Relaxed structures from a DFT study of interstitial C near the interface of SiO2 on 4H-SiC(1-100)

They can include metastable forms and reference structures, such as a clean host or a free molecule. Learned potentials proposed many of the starting structures, and made any amorphous part.

A periodic cell (C81H4O69Si112, charge -1, net moment 1 μB), relaxed in r2SCAN:
266
Lattice="12.3112 0 0 0 10.0772 0 -0.1149 0.7693 25.09" pbc="T T T"
Si 7.632 5.156 0.158
Si 4.531 5.275 0.163
C 7.762 7.065 0.2
C 1.496 7.184 0.247
C 4.609 7.19 0.15
H 3.045 10.03 0.173
Si 10.758 5.147 0.345
Si 1.486 5.295 0.319
C 10.744 7.039 0.368
C 6.084 4.575 1.041
Si 6.104 2.693 1.135
Si 3.035 2.785 1.124
C 9.161 4.543 1.124
Si 3.064 7.765 1.128
Si 6.168 7.769 1.051
Si 9.193 2.701 1.226
Si 12.304 2.655 1.161
C -0.004 4.541 1.18
C 3.044 4.678 1.187
Si 9.217 7.757 1.196
Si 12.286 7.764 1.181
C 3.052 9.634 1.198
C 12.242 9.643 1.192
C 6.175 9.654 1.159
C 9.199 9.654 1.177
Si 1.508 0.199 2.041
Si 4.602 0.206 2.022
C 1.537 2.092 2.035
C 4.56 2.105 2.007
Si 7.673 0.191 2.087
Si 10.731 0.189 2.094
C 7.641 2.089 2.068
C 10.751 2.084 2.074
Si 6.123 5.22 2.869
Si 9.191 5.216 2.913
Si 3.059 5.256 2.948
C 3.066 7.144 2.919
C 6.158 7.12 2.853
C 9.217 7.113 2.95
C 12.295 7.108 2.943
Si 12.293 5.207 2.952
Si 1.526 2.713 3.819
Si 4.583 2.716 3.8
Si 7.662 2.711 3.83
Si 10.753 2.709 3.837
C 1.525 4.603 3.844
C 4.599 4.606 3.807
C 7.656 4.599 3.801
C 10.738 4.597 3.82
Si 7.674 7.74 3.812
Si 10.758 7.738 3.838
Si 1.525 7.753 3.824
Si 4.615 7.757 3.784
C 1.513 9.641 3.821
C 4.607 9.646 3.804
C 7.679 9.629 3.846
C 10.747 9.627 3.853
Si -0.018 0.191 4.723
Si 3.061 0.191 4.7
Si 6.135 0.193 4.71
Si 9.214 0.188 4.734
C -0.016 2.089 4.712
C 3.057 2.088 4.705
C 6.123 2.088 4.695
C 9.211 2.086 4.719
Si 1.523 5.234 5.62
Si 4.605 5.235 5.588
Si 7.673 5.233 5.589
Si 10.751 5.232 5.602
C 1.527 7.129 5.608
C 4.613 7.132 5.573
C 7.681 7.126 5.591
C 10.761 7.124 5.612
Si -0.018 2.716 6.488
Si 3.059 2.715 6.481
Si 6.137 2.713 6.466
Si 9.222 2.714 6.497
C -0.024 4.605 6.499
C 3.07 4.606 6.503
C 6.136 4.601 6.472
C 9.217 4.604 6.488
Si -0.015 7.751 6.506
Si 3.074 7.751 6.485
Si 6.147 7.753 6.478
Si 9.222 7.752 6.495
C -0.014 9.639 6.497
C 3.062 9.64 6.479
C 6.143 9.641 6.481
C 9.226 9.64 6.503
C 4.604 2.089 7.34
C 1.514 2.091 7.367
C 7.676 2.091 7.358
C 10.768 2.097 7.395
Si 1.524 10.273 7.379
Si 4.603 10.271 7.362
Si 7.683 10.274 7.374
Si 10.767 10.275 7.395
Si 6.142 5.234 8.248
C 6.16 7.127 8.247
Si -0.025 5.236 8.287
Si 3.077 5.234 8.298
Si 9.225 5.238 8.276
C -0.017 7.13 8.291
C 3.08 7.129 8.271
C 9.228 7.132 8.271
Si 1.51 2.712 9.143
Si 4.616 2.718 9.102
Si 7.68 2.721 9.132
C 7.673 4.608 9.116
Si 4.638 7.744 9.15
C 4.612 9.63 9.127
C 7.692 9.645 9.141
Si 10.775 2.725 9.188
C 1.511 4.602 9.164
C 4.632 4.607 9.187
C 10.755 4.617 9.207
Si 1.535 7.755 9.161
Si 7.691 7.758 9.157
Si 10.75 7.759 9.191
C 1.523 9.642 9.156
C 10.777 9.648 9.17
C 3.073 2.062 9.934
C 6.132 2.093 9.984
C 9.219 2.085 10.008
Si 3.078 10.241 10.023
Si 6.144 10.283 10.003
Si 9.233 10.282 10.036
C 0.009 2.115 10.118
Si -0.002 10.286 10.083
Si 1.508 5.249 10.944
Si 7.668 5.247 10.881
C 1.543 7.14 10.936
C 4.678 7.126 10.932
C 7.698 7.147 10.937
Si 4.686 5.232 11.019
Si 10.754 5.266 11.019
C 10.734 7.161 11
Si 3.068 2.714 11.641
Si 6.104 2.715 11.755
Si 9.238 2.697 11.776
C 3.063 4.601 11.764
C 9.168 4.567 11.756
Si 3.13 7.71 11.791
Si -0.006 7.78 11.814
Si 6.185 7.81 11.828
C 3.091 9.583 11.809
C 6.153 9.684 11.759
C 9.238 9.7 11.815
C 6.252 4.582 11.932
Si 9.189 7.827 11.881
C 0.002 9.644 11.866
Si 0.013 2.777 11.95
C -0.022 4.672 11.957
C 4.55 2.102 12.613
C 7.647 2.123 12.621
C 1.644 2.063 12.678
C 10.755 2.104 12.703
Si 1.579 10.235 12.702
Si 4.616 10.29 12.665
Si 7.672 10.339 12.655
Si 10.774 10.312 12.753
O 8.832 4.922 13.141
O 3.304 6.938 13.244
O -0.023 7.135 13.317
Si 3.023 5.342 13.479
O 6.362 7.484 13.452
O 8.953 7.572 13.505
H 10.663 2.475 13.735
Si 7.317 4.468 13.683
Si 0.094 5.541 13.672
O 7.405 2.813 13.893
O 2.173 2.521 13.981
H 4.646 9.821 14.065
Si 3.821 2.785 14.163
O 1.59 5.244 14.206
O 1.687 9.708 14.226
O 7.606 9.73 14.161
O 4.067 4.416 14.329
Si 7.625 8.1 14.33
O 10.81 9.84 14.303
O 11.397 5.212 14.877
C 7.197 5.035 15.43
O 4.289 2.092 15.519
Si 1.652 8.981 15.67
O 2.636 7.696 15.756
Si 11.121 9.461 15.848
O 7.535 7.865 15.91
O 0.126 8.51 15.938
O 8.419 5.032 16.05
O 11.063 3.165 16.419
O 4.803 6.28 16.427
Si 11.347 4.773 16.457
O 9.824 8.832 16.506
O 11.542 0.676 16.691
Si 5.973 5.195 16.786
O 2.179 10.069 16.764
Si 3.816 7.456 16.85
Si 4.188 2.778 16.99
O 2.935 3.792 17.065
O 0.538 4.961 17.108
O 4.492 8.941 17.107
O 5.44 3.717 17.242
Si 8.435 8.374 17.2
Si 11.683 2.071 17.424
O 10.312 5.488 17.414
Si 3.482 10.083 17.74
O 0.909 2.437 17.772
Si 1.539 3.93 17.84
Si 8.629 5.484 17.768
O 7.687 9.642 17.947
O 4.092 1.484 17.958
O 6.926 5.616 17.987
O 8.727 7.14 18.172
O 3.104 7.059 18.258
O 10.974 2.072 18.867
O 8.752 4.196 18.892
O 3.08 9.544 19.217
O 1.832 4.348 19.381
Si 7.954 10.184 19.474
Si 3.257 7.971 19.588
O 9.527 9.744 19.599
O 7.82 1.742 19.774
O 4.751 7.739 20.146
Si 8.503 3.249 20.169
O 11.652 8.15 20.387
Si 11.222 2.159 20.461
O 6.951 9.295 20.455
O 2.045 7.571 20.552
Si 10.616 9.374 20.726
O 0.164 3.061 20.945
Si 1.172 4.321 20.852
O 11.47 0.649 21.019
O 9.854 2.821 20.994
Si 6.063 8.044 21.038
O 0.343 5.707 21.086
Si 0.553 7.316 21.104
O 6.906 6.679 21.248
O 7.791 4.209 21.337
O 2.389 4.114 21.951
O 9.631 9.011 21.955
Si 7.801 5.638 22.111
O 9.23 6.441 22.336
O 5.456 8.333 22.511
O 0.577 7.87 22.617
Si 9.345 7.903 23.056
O 2.919 8.962 23.12
Si 2.725 4.498 23.482
Si 1.39 8.782 23.647
Si 4.462 8.924 23.604
O 4.08 5.41 23.747
O 7.332 5.447 23.687
O 0.764 10.302 23.684
O 4.959 10.489 23.742
O 7.646 0.901 23.86
O 10.497 0.879 23.891
O 1.451 5.42 23.914
O 7.972 8.251 23.902
H 10.705 5.498 24.025
O 10.619 8.138 24.045
Si 11.985 1.042 24.561
Si 6.169 1.113 24.551
Si 9.071 1.208 24.596
O 2.855 3.258 24.57
O 5.957 2.723 24.748
O -0.086 2.661 24.77
O 9.082 2.829 24.816

A periodic cell (C81H4O69Si112), relaxed in r2SCAN:
266
Lattice="12.3112 0 0 0 10.0772 0 -0.1149 0.7693 25.09" pbc="T T T"
Si 7.611 5.164 0.192
Si 4.514 5.276 0.183
C 7.751 7.068 0.203
C 1.465 7.169 0.228
C 4.587 7.186 0.16
H 3.007 10.021 0.173
Si 1.46 5.279 0.305
Si 10.728 5.13 0.361
C 10.73 7.021 0.393
Si 6.144 7.768 1.05
Si 6.075 2.686 1.138
Si 3.006 2.775 1.122
C 9.131 4.532 1.138
C 6.059 4.571 1.056
Si 3.031 7.753 1.123
Si 12.273 2.639 1.158
Si 9.161 2.688 1.23
C 12.282 4.523 1.175
C 3.013 4.668 1.185
Si 12.264 7.748 1.192
Si 9.195 7.752 1.201
C 3.017 9.622 1.197
C 9.169 9.646 1.184
C 12.21 9.627 1.197
C 6.144 9.65 1.16
Si 1.473 0.185 2.042
Si 4.567 0.196 2.019
C 1.505 2.077 2.031
C 4.529 2.094 2.005
Si 7.64 0.182 2.092
Si 10.698 0.177 2.099
C 7.609 2.078 2.071
C 10.719 2.071 2.075
Si 3.013 5.242 2.946
Si 6.082 5.21 2.876
Si 9.151 5.203 2.919
Si 12.254 5.19 2.948
C 3.019 7.13 2.915
C 6.12 7.11 2.851
C 12.256 7.091 2.948
C 9.177 7.1 2.95
Si 1.481 2.697 3.815
Si 4.54 2.701 3.797
Si 7.62 2.697 3.831
Si 10.71 2.694 3.836
C 1.479 4.586 3.841
C 4.553 4.592 3.804
C 7.613 4.585 3.804
C 10.696 4.581 3.818
Si 1.477 7.738 3.822
Si 4.569 7.744 3.776
Si 7.632 7.727 3.81
Si 10.713 7.722 3.837
C 1.466 9.626 3.823
C 4.562 9.633 3.803
C 7.636 9.615 3.849
C 10.702 9.611 3.857
Si 3.012 0.176 4.696
Si 6.09 0.178 4.707
Si 9.169 0.172 4.738
Si 12.244 0.175 4.724
C 3.01 2.071 4.699
C 6.079 2.071 4.692
C 9.167 2.07 4.722
C 12.248 2.072 4.713
Si 1.46 5.216 5.612
Si 4.545 5.217 5.579
Si 7.617 5.216 5.585
Si 10.693 5.214 5.596
C 1.458 7.111 5.601
C 4.551 7.115 5.564
C 7.624 7.108 5.588
C 10.696 7.105 5.609
Si 2.998 2.695 6.47
Si 6.082 2.693 6.46
Si 9.167 2.694 6.497
Si 12.232 2.697 6.487
C 3.006 4.584 6.489
C 6.075 4.58 6.461
C 9.16 4.584 6.485
C 12.222 4.586 6.497
Si 3.002 7.733 6.464
Si 6.086 7.735 6.463
Si 9.159 7.732 6.493
Si 12.225 7.732 6.501
C 3.001 9.622 6.477
C 6.088 9.622 6.481
C 9.168 9.62 6.512
C 12.232 9.62 6.502
C 4.543 2.067 7.327
C 1.45 2.07 7.361
C 7.62 2.068 7.36
C 10.706 2.077 7.408
Si 1.457 10.254 7.375
Si 4.544 10.252 7.35
Si 7.626 10.252 7.378
Si 10.704 10.254 7.408
Si 6.067 5.21 8.227
C 2.983 7.106 8.238
C 6.082 7.105 8.231
Si 2.993 5.211 8.273
Si 9.155 5.215 8.265
Si 12.204 5.215 8.279
C 9.148 7.109 8.275
C 12.199 7.108 8.285
Si 1.432 2.687 9.133
Si 4.54 2.69 9.08
Si 7.615 2.691 9.13
C 1.429 4.577 9.147
C 7.6 4.58 9.095
Si 1.439 7.734 9.134
Si 4.535 7.721 9.091
Si 7.608 7.736 9.145
C 4.545 9.607 9.118
Si 10.702 2.701 9.201
C 4.551 4.577 9.156
C 10.673 4.595 9.215
Si 10.661 7.736 9.203
C 1.443 9.621 9.155
C 7.629 9.62 9.159
C 10.701 9.625 9.195
C 2.998 2.037 9.915
C 6.058 2.059 9.968
C 9.145 2.062 10.04
Si 3.004 10.22 10.002
Si 6.077 10.254 10.004
C 12.245 2.088 10.131
Si 9.165 10.257 10.075
Si 12.234 10.261 10.104
Si 7.586 5.212 10.84
C 4.537 7.098 10.843
Si 1.411 5.226 10.913
C 1.422 7.118 10.899
C 7.584 7.114 10.941
Si 4.574 5.208 10.96
Si 10.657 5.247 11.024
C 10.614 7.142 11.029
Si 2.98 2.691 11.614
Si 6.01 2.677 11.719
C 2.967 4.576 11.729
Si 3.004 7.691 11.735
Si 6.018 7.785 11.701
Si 9.159 2.664 11.816
C 9.067 4.54 11.768
Si 12.208 7.755 11.816
C 3.017 9.561 11.78
C 6.086 9.65 11.79
C 6.146 4.555 11.859
C 12.196 4.639 11.945
Si 9.048 7.81 11.913
C 12.24 9.617 11.908
C 9.161 9.68 11.883
Si 12.243 2.74 11.96
C 4.464 2.087 12.583
C 7.539 2.116 12.644
C 1.571 2.044 12.674
Si 1.528 10.215 12.703
Si 4.524 10.276 12.653
Si 7.596 10.323 12.718
C 10.68 2.058 12.764
Si 10.719 10.251 12.857
O 8.664 4.946 13.135
O 3.062 6.917 13.177
O 12.202 7.098 13.318
O 5.583 7.369 13.296
Si 2.907 5.321 13.433
Si 7.12 4.463 13.524
O 8.68 7.558 13.52
Si 0.027 5.504 13.636
H 10.608 2.476 13.779
O 7.252 2.853 13.898
O 2.108 2.504 13.973
Si 3.749 2.793 14.128
H 4.577 9.83 14.064
O 1.5 5.178 14.201
O 1.741 9.732 14.226
O 3.974 4.43 14.288
O 7.594 9.825 14.28
O 10.793 9.693 14.418
C 5.864 7.711 14.518
Si 7.686 8.229 14.646
O 6.651 5.219 14.848
O 11.359 5.16 14.873
O 4.287 2.136 15.472
O 2.999 7.79 15.642
Si 1.913 8.997 15.662
Si 11.365 9.44 15.945
O 0.388 8.506 15.994
O 8.068 7.928 16.156
Si 11.498 4.781 16.446
Si 6.331 5.151 16.45
O 11.828 0.771 16.556
O 11.145 3.209 16.565
Si 4.288 7.609 16.663
O 2.453 10.112 16.723
O 5.317 6.347 16.771
Si 4.392 2.873 16.913
O 5.755 3.724 16.948
O 10.26 8.858 16.961
O 4.851 9.127 17.032
O 3.195 3.944 17.112
O 0.679 5.014 17.074
O 7.757 5.27 17.146
O 10.403 5.589 17.299
Si 11.91 2.084 17.437
Si 8.789 8.45 17.507
O 1.131 2.523 17.696
Si 3.769 10.181 17.688
Si 1.747 4.019 17.808
O 4.342 1.609 17.918
O 3.397 7.26 18.049
Si 8.998 5.584 18.099
O 7.882 9.681 18.1
O 8.839 7.166 18.538
O 11.232 1.986 18.893
O 8.987 4.381 19.201
O 3.365 9.65 19.167
O 1.984 4.418 19.354
Si 3.441 8.045 19.449
Si 8.075 10.249 19.631
O 9.66 9.861 19.72
O 7.938 1.823 19.884
O 4.889 7.76 20.125
O 2.156 7.641 20.344
O 11.764 8.183 20.303
Si 8.665 3.265 20.362
Si 11.422 2.131 20.496
O 7.069 9.335 20.578
Si 1.314 4.371 20.82
Si 10.774 9.39 20.786
O 0.331 3.093 20.918
O 10.051 2.788 21.049
O 0.479 5.757 21
Si 0.704 7.367 20.99
Si 6.143 8.058 21.089
O 11.658 10.72 21.106
O 6.978 6.668 21.256
O 7.89 4.173 21.489
O 2.499 4.16 21.935
O 9.774 8.965 21.973
Si 7.846 5.65 22.183
O 9.282 6.426 22.377
O 0.674 7.897 22.51
O 5.486 8.299 22.546
Si 9.421 7.89 23.086
O 2.93 8.971 23.124
Si 2.749 4.504 23.491
Si 1.396 8.781 23.631
Si 4.467 8.913 23.613
O 7.321 5.467 23.72
O 0.747 10.289 23.691
O 4.958 10.479 23.73
O 4.093 5.417 23.766
O 7.627 0.892 23.86
O 10.469 0.858 23.896
O 1.449 5.404 23.898
O 8.034 8.245 23.909
H 10.668 5.48 24.044
O 10.695 8.112 24.07
Si 11.96 1.022 24.566
Si 6.151 1.111 24.553
Si 9.047 1.197 24.606
O 2.849 3.253 24.566
O 5.937 2.721 24.748
O 12.195 2.642 24.769
O 9.057 2.82 24.818

A periodic cell (C81H4O69Si112), relaxed in r2SCAN:
266
Lattice="12.3112 0 0 0 10.0772 0 -0.1149 0.7693 25.09" pbc="T T T"
Si 7.624 5.178 0.193
Si 4.531 5.291 0.18
C 7.763 7.083 0.202
C 1.489 7.193 0.233
C 4.606 7.204 0.154
H 3.034 10.043 0.174
Si 1.478 5.302 0.315
Si 10.746 5.154 0.354
C 10.744 7.046 0.375
Si 6.095 2.706 1.143
Si 3.027 2.794 1.132
C 6.076 4.59 1.059
C 9.15 4.554 1.136
Si 3.055 7.775 1.127
Si 6.163 7.787 1.052
Si 9.181 2.71 1.232
Si 12.291 2.662 1.162
C 12.296 4.548 1.176
C 3.035 4.689 1.188
Si 9.213 7.773 1.197
Si 12.281 7.772 1.184
C 3.041 9.644 1.198
C 6.166 9.67 1.161
C 9.19 9.667 1.181
C 12.231 9.65 1.194
Si 1.495 0.207 2.041
Si 4.591 0.217 2.024
C 1.524 2.099 2.033
C 4.551 2.115 2.012
Si 7.662 0.204 2.093
Si 10.719 0.2 2.099
C 7.63 2.101 2.075
C 10.738 2.095 2.079
Si 6.107 5.232 2.88
Si 9.173 5.227 2.921
Si 12.271 5.214 2.948
C 6.145 7.132 2.853
C 9.202 7.123 2.948
C 12.279 7.115 2.943
C 3.049 7.153 2.917
Si 3.04 5.264 2.95
Si 1.505 2.719 3.816
Si 4.567 2.724 3.805
Si 7.644 2.722 3.838
Si 10.731 2.718 3.843
C 1.499 4.608 3.831
C 4.583 4.615 3.811
C 7.638 4.61 3.81
C 10.715 4.606 3.825
Si 10.74 7.747 3.836
Si 1.506 7.761 3.821
Si 4.598 7.767 3.782
Si 7.658 7.752 3.812
C 1.493 9.648 3.821
C 7.662 9.64 3.849
C 4.59 9.655 3.806
C 10.727 9.636 3.856
Si 3.04 0.196 4.698
Si 6.117 0.204 4.712
Si 9.194 0.2 4.74
Si 12.272 0.198 4.723
C 3.036 2.091 4.7
C 6.106 2.098 4.704
C 9.188 2.098 4.733
C 12.273 2.095 4.713
Si 1.483 5.238 5.597
Si 4.58 5.242 5.589
Si 7.647 5.243 5.596
Si 10.715 5.241 5.608
C 1.498 7.133 5.602
C 4.59 7.139 5.572
C 7.659 7.135 5.59
C 10.733 7.132 5.609
Si 3.028 2.713 6.47
Si 6.111 2.724 6.476
Si 9.188 2.727 6.513
Si 12.261 2.719 6.487
C 3.022 4.604 6.46
C 6.117 4.611 6.487
C 9.18 4.615 6.513
C 12.251 4.608 6.491
Si 3.045 7.755 6.476
Si 6.125 7.762 6.474
Si 9.196 7.762 6.491
Si 12.268 7.755 6.499
C 3.035 9.642 6.478
C 12.267 9.643 6.498
C 6.123 9.65 6.485
C 9.196 9.653 6.511
C 4.573 2.082 7.334
C 1.482 2.088 7.361
C 7.641 2.12 7.393
C 10.735 2.103 7.404
Si 1.494 10.27 7.376
Si 4.577 10.269 7.355
Si 7.655 10.3 7.382
Si 10.738 10.281 7.4
Si 3.005 5.228 8.226
C 6.14 7.137 8.246
Si 6.115 5.246 8.265
Si 9.177 5.249 8.305
Si 12.24 5.235 8.272
C 3.046 7.124 8.259
C 9.202 7.141 8.267
C 12.26 7.128 8.282
Si 1.468 2.702 9.132
Si 4.568 2.697 9.091
C 1.462 4.591 9.137
C 4.538 4.586 9.064
Si 1.5 7.745 9.149
Si 4.612 7.743 9.134
Si 7.675 7.801 9.133
C 4.581 9.622 9.123
C 7.665 9.671 9.144
Si 7.63 2.737 9.189
Si 10.735 2.725 9.193
C 7.63 4.64 9.238
C 10.716 4.618 9.213
Si 10.723 7.762 9.185
C 1.486 9.632 9.155
C 10.744 9.65 9.179
C 3.028 2.04 9.928
C 6.075 2.064 10.018
C 9.18 2.088 10.03
Si 3.045 10.219 10.013
Si 6.109 10.257 10.017
C -0.034 2.104 10.116
Si -0.035 10.276 10.089
Si 9.206 10.287 10.054
Si 4.493 5.222 10.801
Si 1.446 5.224 10.913
C 1.506 7.113 10.925
C 4.658 7.099 10.908
C 7.718 7.26 10.904
Si 10.749 5.262 11.015
Si 7.742 5.424 11.004
C 10.717 7.157 10.993
Si 2.998 2.669 11.635
C 2.983 4.565 11.721
Si 5.945 2.554 11.83
Si 9.19 2.685 11.79
C 5.783 4.364 11.758
Si 3.099 7.676 11.761
Si -0.03 7.763 11.813
C 3.048 9.536 11.787
C 6.119 9.655 11.789
Si -0.041 2.752 11.938
C -0.051 4.648 11.948
C 9.219 4.562 11.858
Si 6.181 7.758 11.872
Si 9.194 7.857 11.876
C -0.028 9.625 11.884
C 9.229 9.713 11.853
C 6.721 5.032 12.479
C 1.569 2.036 12.672
C 4.415 1.973 12.668
C 7.586 2.122 12.676
C 10.711 2.087 12.725
Si 1.556 10.206 12.695
Si 4.548 10.19 12.695
Si 7.648 10.317 12.688
Si 10.765 10.301 12.803
O 3.299 6.908 13.212
O 9.198 4.745 13.332
O 12.243 7.108 13.317
Si 3.005 5.317 13.43
O 6.358 7.547 13.53
O 8.945 7.517 13.491
Si 0.091 5.513 13.641
H 10.646 2.487 13.745
Si 7.67 4.356 13.864
O 2.058 2.528 13.976
O 7.518 2.72 14.025
H 4.592 9.681 14.081
Si 3.705 2.742 14.162
O 1.585 5.251 14.19
O 1.741 9.695 14.221
O 7.658 9.723 14.211
O 4.016 4.367 14.296
Si 7.668 8.093 14.368
O 10.854 9.82 14.37
O 11.44 5.127 14.873
O 7.142 5.019 15.22
O 4.151 2.066 15.53
O 2.837 7.715 15.734
Si 1.8 8.972 15.663
Si 11.237 9.409 15.895
O 7.705 7.807 15.965
O 0.274 8.498 15.965
Si 11.316 4.683 16.414
O 5.137 6.372 16.373
O 11.037 3.087 16.477
Si 6.207 5.151 16.539
O 10.003 8.689 16.611
O 2.325 10.075 16.74
O 11.582 0.613 16.799
Si 4.055 7.493 16.801
Si 4.204 2.837 16.952
O 5.52 3.75 16.965
O 2.978 3.885 17.127
O 10.014 5.396 17.053
O 4.674 9.003 17.075
O 0.413 4.939 17.224
Si 8.566 8.361 17.267
Si 11.736 2.029 17.484
O 0.973 2.431 17.718
O 7.269 5.369 17.708
Si 3.632 10.123 17.711
Si 1.545 3.942 17.864
O 4.193 1.555 17.956
O 7.811 9.644 17.973
Si 8.806 5.558 18.131
O 3.345 7.05 18.197
O 8.8 7.185 18.395
O 11.076 2.126 18.951
O 9.022 4.372 19.239
O 3.22 9.547 19.171
O 1.838 4.333 19.401
Si 3.375 7.969 19.538
Si 8.05 10.209 19.511
O 9.627 9.806 19.625
O 7.923 1.793 19.797
O 4.848 7.752 20.156
O 11.717 8.138 20.325
Si 8.612 3.236 20.363
O 2.109 7.557 20.433
O 7.041 9.314 20.478
Si 11.32 2.133 20.554
Si 10.707 9.359 20.738
Si 1.223 4.331 20.893
O 0.231 3.064 21.038
O 9.942 2.737 21.148
O 0.397 5.723 21.079
Si 0.635 7.329 21.055
Si 6.137 8.064 21.075
O 11.59 10.688 21.053
O 6.964 6.673 21.249
O 7.815 4.166 21.468
O 9.701 8.962 21.932
O 2.458 4.143 21.957
Si 7.821 5.642 22.177
O 9.261 6.419 22.367
O 5.506 8.347 22.534
O 0.64 7.912 22.55
Si 9.393 7.893 23.07
O 2.941 8.975 23.11
Si 2.751 4.513 23.502
Si 1.409 8.802 23.638
Si 4.479 8.937 23.61
O 7.314 5.473 23.721
O 0.767 10.314 23.687
O 4.965 10.505 23.737
O 4.1 5.427 23.761
O 7.643 0.912 23.86
O 10.49 0.879 23.89
O 1.461 5.426 23.908
O 8.014 8.251 23.901
H 10.687 5.5 24.037
O 10.669 8.135 24.047
Si 11.979 1.046 24.565
Si 6.168 1.131 24.556
Si 9.066 1.218 24.602
O 2.862 3.267 24.576
O -0.1 2.667 24.77
O 5.956 2.741 24.752
O 9.076 2.84 24.819
